Relaxed structures: AlP0.1875Sb0.8125/InAs0.4375P0.5625 on InAs0.4375P0.5625(110)

Each layer is strained to the substrate's lattice, and an alloy is one quasirandom cell.

Bulk AlP0.1875Sb0.8125, strained in its (110) plane (16 Al, 3 P and 13 Sb atoms), relaxed in r2SCAN+rVV10:
32
Lattice="8.4471 0 0 0 11.946 0 0 0 8.579" pbc="T T T"
P 2.04 4.475 1.143
Sb 6.368 4.487 1.125
Al 4.053 5.813 1.114
Sb 2.056 10.445 1.128
Sb 6.399 10.443 1.127
Al 4.227 11.916 1.102
Al 0.004 0.141 1.227
Al 0.132 5.969 1.215
Al 1.971 3.003 3.083
P 0.04 1.541 3.186
Sb 4.201 1.544 3.194
Al 6.494 2.872 3.202
P 0.031 7.409 3.179
Sb 4.206 7.431 3.189
Al 1.961 8.832 3.212
Al 6.499 8.799 3.19
Al 0.028 0.173 5.196
Al 0.017 6.101 5.202
Al 4.205 0.008 5.332
Sb 2.059 4.455 5.329
Sb 6.395 4.473 5.302
Al 4.217 5.941 5.341
Sb 2.057 10.446 5.299
Sb 6.396 10.447 5.301
Sb 0.028 1.508 7.525
Sb 4.185 1.533 7.532
Al 6.361 3.035 7.511
Sb 0.023 7.397 7.527
Sb 4.198 7.418 7.546
Al 2.078 9.005 7.504
Al 6.368 8.968 7.524
Al 2.067 3.159 7.678

A superlattice of the two layers (32 Al, 14 As, 32 In, 24 P and 26 Sb atoms), relaxed in r2SCAN:
128
Lattice="8.4471 0 0 0 11.946 0 0 0 34.0486" pbc="T T T"
Al 4.222 0.087 0.951
Al 4.056 5.925 1.008
Al 0.002 0.272 1.112
P 2.041 4.591 1.133
Sb 6.366 4.596 1.111
Al 0.127 6.089 1.112
Sb 2.052 10.555 1.098
Sb 6.395 10.557 1.103
P 0.04 1.645 3.108
Sb 4.198 1.637 3.086
Al 1.972 3.121 3.051
P 0.028 7.523 3.102
Sb 4.205 7.544 3.099
Al 6.491 2.975 3.175
Al 6.497 8.92 3.166
Al 1.958 8.952 3.187
Al 0.027 0.281 5.121
Al 0.015 6.21 5.124
Al 4.201 0.118 5.246
Sb 2.06 4.569 5.287
Sb 6.393 4.581 5.272
Al 4.217 6.056 5.258
Sb 2.054 10.555 5.278
Sb 6.393 10.562 5.271
Sb 0.028 1.617 7.451
Sb 4.185 1.638 7.456
Al 6.36 3.143 7.485
Sb 0.02 7.506 7.457
Sb 4.199 7.528 7.471
Al 2.077 9.113 7.482
Al 6.367 9.078 7.487
Al 2.068 3.263 7.621
Al 4.227 0.084 9.614
P 2.043 4.585 9.65
Al 4.053 5.924 9.616
Al 0.001 0.25 9.73
Sb 6.365 4.592 9.686
Al 0.131 6.074 9.719
Sb 2.057 10.554 9.688
Sb 6.395 10.55 9.67
Al 1.972 3.124 11.588
P 0.04 1.661 11.674
Sb 4.198 1.655 11.712
P 0.035 7.512 11.679
Sb 4.202 7.53 11.699
Al 6.499 8.889 11.724
Al 6.491 2.987 11.78
Al 1.96 8.941 11.782
Al 0.014 0.279 13.655
Al 0.006 6.224 13.702
Al 4.219 0.071 13.817
Sb 2.047 4.567 13.833
Al 4.226 6.026 13.839
Sb 6.41 10.542 13.826
Sb 6.408 4.568 13.919
Sb 2.042 10.546 13.894
Sb 4.242 1.599 15.997
Sb 8.431 1.587 15.971
Sb 4.237 7.58 15.984
Sb 8.441 7.565 15.996
Al 2.097 3.119 16.086
Al 2.101 9.115 16.139
Al 6.353 9.145 16.109
Al 6.354 3.168 16.189
As 2.131 4.37 18.186
P 6.321 4.37 18.215
In 8.404 5.846 18.218
In 4.273 5.896 18.219
As 2.139 10.381 18.212
As 6.314 10.375 18.218
In 0.001 11.879 18.228
In 4.229 0.017 18.304
In 2.113 8.835 20.33
P 4.242 1.422 20.431
As 8.436 1.413 20.394
In 2.155 2.894 20.387
In 6.3 2.934 20.354
As 4.243 7.324 20.412
As 8.431 7.32 20.39
In 6.337 8.891 20.395
P 2.116 4.356 22.493
P 6.333 4.358 22.488
In 0 5.806 22.542
As 2.119 10.35 22.473
P 6.33 10.352 22.494
In 8.403 11.84 22.545
In 4.269 11.869 22.517
In 4.226 5.807 22.555
In 6.331 8.81 24.541
P 4.237 1.41 24.598
P 8.434 1.409 24.6
In 2.112 2.839 24.553
In 6.335 2.877 24.575
P 4.237 7.33 24.598
P 8.433 7.329 24.599
In 2.116 8.765 24.565
As 2.114 4.349 26.714
P 6.331 4.354 26.666
In 4.269 5.857 26.683
In 8.399 5.853 26.695
As 2.119 10.354 26.656
As 6.328 10.351 26.681
In 4.225 11.919 26.715
In 8.446 11.887 26.691
In 6.301 2.928 28.789
In 2.106 8.844 28.787
P 4.246 1.4 28.851
As 8.426 1.383 28.897
In 2.149 2.866 28.899
As 4.244 7.337 28.856
As 8.424 7.325 28.88
In 6.339 8.917 28.877
P 6.321 4.358 30.903
As 2.127 10.356 30.915
P 2.124 4.359 30.98
In 4.222 5.823 31.006
In 8.446 5.784 31.025
P 6.318 10.341 30.995
In 4.262 11.889 30.972
In 8.408 11.825 31.076
In 6.338 2.875 32.971
In 2.105 8.776 32.991
In 6.339 8.753 33.018
P 4.202 1.444 33.064
P 0.013 1.457 33.12
In 2.098 2.967 33.114
P 0.021 7.292 33.11
P 4.196 7.283 33.105
